Relaxed structures from a DFT study of a C dangling bond (backed by three Si) near the interface of SiO2 on the polar faces of 4H-SiC (model 2)

They can include metastable forms and reference structures, such as a clean host or a free molecule. Learned potentials proposed many of the starting structures, and made any amorphous part.

A reaction's end (C91H9O62Si119, net moment 1 μB), relaxed in HSE06:
281
Lattice="11.0972 0 0 -0.4268 11.089 0 -0.5752 0.4311 25.8088" pbc="T T T"
C 1.606 0.63 0.697
C 9.695 1.325 0.679
C 3.706 2.879 0.721
C 5.837 5.08 0.715
C 2.81 5.813 0.74
C 7.091 10.184 0.683
C 4.137 10.992 0.702
C 6.703 2.073 0.791
C 8.832 4.269 0.755
C -0.171 6.52 0.796
C 7.973 7.263 0.794
C 4.979 8.006 0.776
C 1.978 8.746 0.796
C 10.117 9.484 0.796
C 0.714 3.572 0.978
Si 5.42 3.324 1.34
Si 3.698 9.239 1.333
Si 8.822 10.704 1.316
Si 6.271 0.36 1.369
Si 3.284 1.145 1.357
Si 0.295 1.819 1.359
Si 8.413 2.551 1.367
Si 2.433 4.088 1.396
Si 10.51 4.802 1.426
Si 7.561 5.534 1.365
Si 4.529 6.298 1.362
Si 1.542 7.033 1.403
Si 9.669 7.767 1.397
Si 6.68 8.472 1.386
Si 0.725 9.998 1.36
C 3.283 1.121 3.248
C 5.416 3.336 3.238
C 3.701 9.257 3.238
C 8.806 10.714 3.225
C 6.265 0.359 3.256
C 0.288 1.832 3.261
C 8.407 2.572 3.257
C 2.429 4.072 3.285
C 10.521 4.807 3.306
C 7.543 5.534 3.258
C 4.546 6.283 3.255
C 1.562 7.027 3.282
C 9.675 7.763 3.281
C 6.688 8.495 3.271
C 0.716 9.996 3.254
Si 1.574 0.618 3.888
Si 9.676 1.341 3.877
Si 6.692 2.093 3.87
Si 3.713 2.842 3.888
Si 0.714 3.567 3.892
Si 8.815 4.299 3.896
Si 5.832 5.053 3.879
Si 2.846 5.796 3.898
Si -0.143 6.536 3.907
Si 7.969 7.263 3.888
Si 4.974 8.013 3.873
Si 1.993 8.763 3.877
Si 10.103 9.495 3.872
Si 7.114 10.22 3.879
Si 4.128 10.97 3.877
C 1.571 0.622 5.775
C 9.683 1.352 5.762
C 6.685 2.1 5.758
C 3.705 2.836 5.777
C 0.716 3.57 5.782
C 8.818 4.301 5.776
C 5.83 5.047 5.764
C 2.844 5.787 5.777
C -0.135 6.53 5.782
C 7.971 7.26 5.768
C 4.972 8.007 5.756
C 1.991 8.757 5.763
C 10.107 9.495 5.758
C 7.117 10.231 5.76
C 4.124 10.973 5.762
Si -0.139 0.125 6.404
Si 7.972 0.876 6.381
Si 4.985 1.605 6.405
Si 1.997 2.343 6.414
Si 10.105 3.075 6.409
Si 7.11 3.82 6.408
Si 4.126 4.562 6.412
Si 1.141 5.296 6.417
Si 9.258 6.024 6.394
Si 6.256 6.771 6.383
Si 3.259 7.515 6.387
Si 0.286 8.259 6.401
Si 8.402 8.995 6.377
Si 5.402 9.735 6.377
Si 2.42 10.477 6.404
C 7.975 0.891 8.261
C 4.986 1.607 8.302
C 1.997 2.343 8.31
C 10.107 3.078 8.306
C 7.111 3.826 8.306
C 4.124 4.564 8.309
C 1.144 5.295 8.315
C 9.272 6.015 8.272
C 6.258 6.768 8.266
C 3.246 7.508 8.264
C 0.284 8.256 8.295
C 8.402 8.994 8.255
C 5.401 9.732 8.258
C 2.418 10.477 8.298
C -0.569 11.214 8.3
Si 7.992 7.247 8.84
Si 4.95 7.992 8.848
Si 7.122 10.252 8.832
Si 1.562 0.619 8.931
Si 9.676 1.359 8.928
Si 6.695 2.102 8.93
Si 3.705 2.838 8.936
Si 0.716 3.573 8.942
Si 8.824 4.307 8.931
Si 5.828 5.057 8.934
Si 2.845 5.796 8.943
Si -0.134 6.53 8.931
Si 1.99 8.748 8.917
Si 10.099 9.483 8.913
Si 4.133 10.963 8.909
C 8.001 7.237 10.684
C 4.939 7.98 10.697
C 7.127 10.259 10.673
C 1.558 0.621 10.822
C 9.675 1.355 10.826
C 6.701 2.098 10.83
C 3.705 2.839 10.826
C 0.713 3.578 10.835
C 8.819 4.31 10.827
C 5.825 5.053 10.836
C 2.844 5.801 10.85
C -0.133 6.535 10.831
C 1.999 8.753 10.805
C 10.1 9.479 10.804
C 4.139 10.959 10.795
Si 6.687 8.494 11.105
Si 6.288 0.35 11.408
Si 3.278 1.102 11.427
Si 7.538 5.568 11.423
Si 9.654 7.751 11.428
Si 3.724 9.222 11.412
Si 0.717 9.974 11.439
Si 8.802 10.703 11.408
Si 0.277 1.859 11.475
Si 8.407 2.585 11.488
Si 5.414 3.317 11.477
Si 2.422 4.072 11.476
Si 10.523 4.811 11.459
Si 4.553 6.296 11.478
Si 1.572 7.051 11.485
C 6.683 8.483 12.828
C 6.318 0.318 13.314
C 3.289 1.087 13.307
C 10.51 4.825 13.348
C 7.522 5.603 13.318
C 3.773 9.214 13.314
C 0.72 9.971 13.332
C 8.781 10.668 13.302
C 0.262 1.87 13.396
C 8.419 2.588 13.426
C 5.422 3.293 13.399
C 2.427 4.075 13.375
C 1.57 7.091 13.404
C 9.621 7.751 13.358
C 4.562 6.308 13.459
Si 7.792 7.435 13.844
Si 7.061 9.977 13.826
Si 4.182 10.948 13.848
Si 1.562 0.62 13.918
Si 5.222 8.073 13.866
Si 10.089 9.464 13.88
Si 9.665 1.268 14.006
Si 6.72 2.028 13.988
Si 3.69 2.798 13.961
Si 0.696 3.616 14
Si 8.793 4.378 13.969
Si 5.856 5.047 13.963
Si 2.815 5.819 14.039
Si -0.164 6.555 13.962
Si 2.069 8.836 14.018
C 6.698 8.509 15.138
H 1.534 0.616 15.384
O 9.992 9.444 15.511
O 4.282 10.882 15.475
O 9.738 0.918 15.634
O 6.788 1.887 15.617
O 3.61 2.666 15.585
O 0.701 3.886 15.641
O 8.63 4.539 15.607
O 6.03 5.053 15.597
O -0.038 6.426 15.598
O 2.515 5.767 15.679
O 2.259 9.223 15.652
H 6.715 8.522 16.223
Si 1.023 5.377 16.262
Si 7.334 4.837 16.54
Si 3.207 10.259 16.508
Si 9.612 10.643 16.499
Si 3.595 2.021 17.055
O 2.953 0.512 17.151
Si 6.613 2.125 17.203
O 8.347 10.23 17.446
O 7.056 3.626 17.546
O 7.544 6.084 17.521
O -0.233 10.822 17.496
O 5.09 1.895 17.628
O 4.064 9.529 17.656
O 0.853 5.487 17.86
O 2.806 3.066 18.006
O 7.537 1.244 18.153
O 5.823 7.724 18.483
Si 7.946 11.119 18.75
O 0.773 1.825 18.895
Si 6.931 6.636 18.903
Si 4.523 8.586 18.863
Si 0.186 0.37 18.97
O 3.318 7.564 19.105
Si 1.963 2.771 19.353
O 9.748 0.47 19.469
Si 0.584 5.412 19.458
O 8.134 7.431 19.599
O 6.363 5.492 19.93
O 10.152 5.763 19.881
O -0.482 8.347 19.945
O 7.079 10.415 19.902
O 1.141 4.001 19.97
O 0.677 10.638 20.019
O 3.815 5.263 20.329
O 1.446 6.445 20.344
Si 9.533 7.202 20.328
O 4.792 9.364 20.259
O 5.341 0.824 20.401
O 2.953 2.114 20.437
Si 3.023 6.662 20.394
H 8.466 3.195 20.596
Si 5.728 10.578 20.768
Si 5.255 4.849 20.933
Si 0.205 9.426 20.947
Si 4.375 1.869 21.149
O 5.237 3.245 21.118
H 8.617 3.054 21.311
O 3.506 7.405 21.738
O 1.412 8.867 21.836
O 9.202 7.432 21.904
O 10.149 9.881 21.993
O 5.413 5.436 22.441
O 6.069 10.615 22.356
O 4.01 1.211 22.588
Si 2.706 8.426 22.68
Si 9.366 8.754 22.833
O 3.547 9.727 23.123
O 8.027 9.389 23.429
Si 7.031 10.642 23.655
Si 3.109 11.19 23.654
O 8.179 0.998 23.789
Si 5.529 4.711 23.873
O 1.497 11.08 23.892
O 7.04 4.192 23.994
O -0.399 1.161 24.11
O 4.599 3.386 24.069
O 2.729 4.952 24.087
O 2.423 7.635 24.056
O 10.25 8.291 24.107
O 1.919 2.508 24.155
O 9.387 3.382 24.243
O 8.966 6.018 24.243
O 0.453 5.995 24.284
Si 1.112 1.18 24.648
Si 9.308 1.811 24.622
Si 3.089 3.485 24.683
Si 8.411 4.584 24.725
Si 1.994 6.226 24.715
Si 10.268 6.822 24.778
O 4.163 0.54 25.083
O 5.251 5.771 25.085
O 6.28 10.391 25.069
H 6.124 2.455 25.508
H 7.381 7.716 25.507
H 4.437 8.427 25.491
H 1.37 9.161 25.512
H 9.569 9.864 25.514

A reaction's end (C91H9O62Si119, net moment 1 μB), relaxed in HSE06:
281
Lattice="11.0972 0 0 -0.4268 11.089 0 -0.5752 0.4311 25.8088" pbc="T T T"
C 1.613 0.633 0.703
C 9.706 1.329 0.682
C 3.713 2.882 0.726
C 5.845 5.083 0.718
C 2.818 5.814 0.744
C 7.099 10.185 0.686
C 4.146 10.994 0.703
C 6.71 2.076 0.792
C 0.727 3.574 0.83
C 8.844 4.271 0.756
C -0.16 6.52 0.798
C 7.983 7.265 0.794
C 4.988 8.007 0.78
C 1.986 8.75 0.798
C 10.126 9.486 0.799
Si 5.427 3.326 1.342
Si 3.707 9.241 1.335
Si 8.832 10.707 1.317
Si 6.279 0.362 1.37
Si 3.293 1.147 1.359
Si 0.308 1.836 1.366
Si 8.42 2.553 1.367
Si 2.428 4.086 1.402
Si 10.532 4.791 1.425
Si 7.572 5.535 1.365
Si 4.537 6.3 1.367
Si 1.551 7.036 1.404
Si 9.679 7.767 1.399
Si 6.689 8.474 1.388
Si 0.733 10.002 1.363
C 5.424 3.338 3.24
C 3.71 9.259 3.239
C 8.815 10.717 3.226
C 6.273 0.361 3.257
C 3.291 1.123 3.25
C 0.298 1.841 3.258
C 8.416 2.574 3.257
C 2.431 4.073 3.281
C 10.536 4.802 3.298
C 7.553 5.535 3.259
C 4.554 6.284 3.259
C 1.571 7.029 3.284
C 9.685 7.763 3.282
C 6.697 8.497 3.273
C 0.724 9.999 3.257
Si 1.582 0.623 3.888
Si 9.687 1.345 3.877
Si 6.701 2.096 3.872
Si 3.719 2.845 3.888
Si 0.723 3.568 3.901
Si 8.827 4.3 3.894
Si 5.842 5.055 3.88
Si 2.853 5.796 3.899
Si -0.133 6.534 3.905
Si 7.978 7.264 3.889
Si 4.982 8.015 3.875
Si 2.001 8.765 3.879
Si 10.111 9.496 3.873
Si 7.123 10.222 3.881
Si 4.137 10.973 3.879
C 1.579 0.624 5.776
C 9.692 1.355 5.762
C 6.694 2.102 5.759
C 3.713 2.839 5.777
C 0.724 3.572 5.787
C 8.828 4.303 5.775
C 5.839 5.049 5.766
C 2.853 5.789 5.777
C -0.126 6.531 5.782
C 7.98 7.262 5.769
C 4.98 8.009 5.758
C 1.999 8.759 5.764
C 10.116 9.496 5.759
C 7.126 10.233 5.761
C 4.133 10.975 5.764
Si -0.13 0.127 6.405
Si 7.981 0.878 6.382
Si 4.993 1.607 6.405
Si 2.007 2.345 6.417
Si 10.113 3.077 6.411
Si 7.12 3.823 6.408
Si 4.135 4.565 6.413
Si 1.15 5.298 6.419
Si 9.267 6.026 6.394
Si 6.265 6.773 6.385
Si 3.268 7.517 6.388
Si 0.294 8.26 6.401
Si 8.41 8.997 6.378
Si 5.411 9.737 6.378
Si 2.428 10.479 6.405
C 7.984 0.893 8.262
C 4.994 1.609 8.303
C 2.005 2.346 8.312
C 10.116 3.08 8.308
C 7.12 3.828 8.307
C 4.132 4.566 8.31
C 1.152 5.297 8.316
C 9.28 6.017 8.273
C 6.266 6.77 8.268
C 3.254 7.511 8.265
C 0.292 8.258 8.295
C 8.411 8.996 8.257
C 5.41 9.734 8.259
C 2.426 10.479 8.299
C -0.561 11.216 8.301
Si 8.001 7.249 8.841
Si 4.958 7.995 8.849
Si 7.13 10.255 8.833
Si 1.57 0.621 8.932
Si 9.684 1.361 8.929
Si 6.703 2.104 8.931
Si 3.713 2.841 8.937
Si 0.724 3.575 8.943
Si 8.832 4.309 8.932
Si 5.837 5.059 8.934
Si 2.853 5.798 8.944
Si -0.126 6.532 8.933
Si 1.999 8.751 8.918
Si 10.108 9.486 8.914
Si 4.141 10.965 8.91
C 8.009 7.24 10.685
C 4.947 7.982 10.698
C 7.135 10.261 10.674
C 1.566 0.624 10.824
C 9.683 1.357 10.828
C 6.709 2.1 10.832
C 3.713 2.841 10.828
C 0.721 3.58 10.836
C 8.827 4.312 10.829
C 5.833 5.055 10.838
C -0.125 6.538 10.833
C 2.007 8.755 10.806
C 10.108 9.481 10.805
C 4.147 10.962 10.796
C 2.852 5.804 10.851
Si 6.696 8.497 11.107
Si 6.297 0.353 11.409
Si 3.287 1.105 11.427
Si 7.546 5.571 11.424
Si 9.662 7.754 11.429
Si 3.732 9.224 11.412
Si 0.725 9.977 11.44
Si 8.81 10.706 11.409
Si 0.285 1.862 11.476
Si 8.415 2.588 11.49
Si 5.423 3.32 11.479
Si 2.43 4.074 11.477
Si 10.531 4.813 11.461
Si 4.561 6.299 11.479
Si 1.581 7.054 11.486
C 6.691 8.486 12.829
C 6.326 0.321 13.315
C 3.296 1.09 13.307
C 10.518 4.828 13.349
C 7.53 5.606 13.319
C 3.781 9.217 13.315
C 0.728 9.974 13.334
C 8.789 10.671 13.304
C 0.269 1.872 13.397
C 8.427 2.59 13.428
C 5.43 3.296 13.4
C 2.435 4.078 13.376
C 1.578 7.094 13.405
C 9.629 7.754 13.359
C 4.57 6.311 13.461
Si 7.8 7.438 13.845
Si 7.069 9.98 13.827
Si 4.189 10.951 13.848
Si 1.57 0.622 13.919
Si 5.23 8.076 13.867
Si 10.097 9.467 13.882
Si 9.673 1.27 14.008
Si 6.728 2.03 13.99
Si 3.698 2.801 13.961
Si 0.704 3.619 14
Si 8.801 4.381 13.97
Si 5.864 5.051 13.964
Si 2.823 5.822 14.04
Si -0.156 6.557 13.963
Si 2.077 8.839 14.018
C 6.706 8.512 15.14
H 1.542 0.619 15.385
O 10.001 9.447 15.513
O 4.289 10.887 15.475
O 9.746 0.92 15.636
O 6.795 1.89 15.618
O 3.616 2.669 15.585
O 0.709 3.888 15.642
O 8.638 4.543 15.609
O 6.038 5.058 15.598
O -0.031 6.429 15.599
O 2.522 5.769 15.68
O 2.266 9.226 15.653
H 6.722 8.524 16.224
Si 1.03 5.379 16.262
Si 7.342 4.84 16.542
Si 3.215 10.263 16.508
Si 9.62 10.645 16.502
Si 3.601 2.024 17.056
O 2.96 0.515 17.152
Si 6.619 2.129 17.205
O 8.355 10.233 17.449
O 7.062 3.63 17.547
O 7.551 6.087 17.524
O -0.226 10.823 17.501
O 5.096 1.901 17.63
O 4.074 9.534 17.654
O 0.858 5.489 17.86
O 2.809 3.068 18.006
O 7.541 1.246 18.154
O 5.83 7.727 18.486
Si 7.951 11.122 18.752
O 0.779 1.826 18.902
Si 6.939 6.64 18.905
Si 4.53 8.591 18.861
Si 0.192 0.371 18.976
O 3.324 7.569 19.098
Si 1.969 2.775 19.355
O 9.753 0.473 19.473
Si 0.589 5.415 19.457
O 8.141 7.436 19.601
O 6.371 5.499 19.935
O 10.157 5.764 19.884
O -0.475 8.348 19.949
O 7.084 10.42 19.905
O 1.146 4.005 19.971
O 0.682 10.639 20.027
O 3.82 5.269 20.324
O 1.451 6.45 20.34
Si 9.54 7.203 20.33
O 4.795 9.371 20.257
O 5.346 0.832 20.402
O 2.961 2.123 20.439
Si 3.027 6.668 20.387
Si 5.731 10.584 20.768
Si 5.259 4.857 20.933
H 8.636 3.09 20.98
Si 0.208 9.427 20.954
O 5.246 3.253 21.12
Si 4.382 1.877 21.151
O 3.511 7.414 21.73
O 9.209 7.431 21.907
O 1.409 8.865 21.851
O 10.146 9.884 21.993
O 5.406 5.447 22.442
O 6.067 10.622 22.357
O 4.015 1.223 22.591
Si 2.717 8.433 22.678
Si 9.363 8.756 22.832
O 3.554 9.74 23.11
O 8.017 9.382 23.42
Si 7.029 10.639 23.656
Si 3.116 11.198 23.653
O 8.185 0.99 23.793
Si 5.527 4.723 23.874
O 1.504 11.083 23.893
O 7.039 4.212 23.992
O -0.391 1.17 24.113
O 4.604 3.393 24.07
O 2.725 4.952 24.094
O 2.463 7.644 24.062
O 10.241 8.307 24.114
O 1.924 2.511 24.161
O 9.374 3.378 24.232
O 8.987 6.015 24.243
O 0.473 6.036 24.266
Si 9.309 1.808 24.624
Si 1.119 1.179 24.654
Si 3.097 3.487 24.69
Si 8.411 4.589 24.724
Si 2.014 6.242 24.718
Si 10.277 6.837 24.779
O 4.17 0.543 25.084
O 5.247 5.779 25.089
O 6.283 10.388 25.072
H 6.129 2.458 25.508
H 0.148 4.028 25.545
H 7.39 7.72 25.508
H 4.445 8.426 25.495
H 1.378 9.166 25.514
H 9.579 9.866 25.517
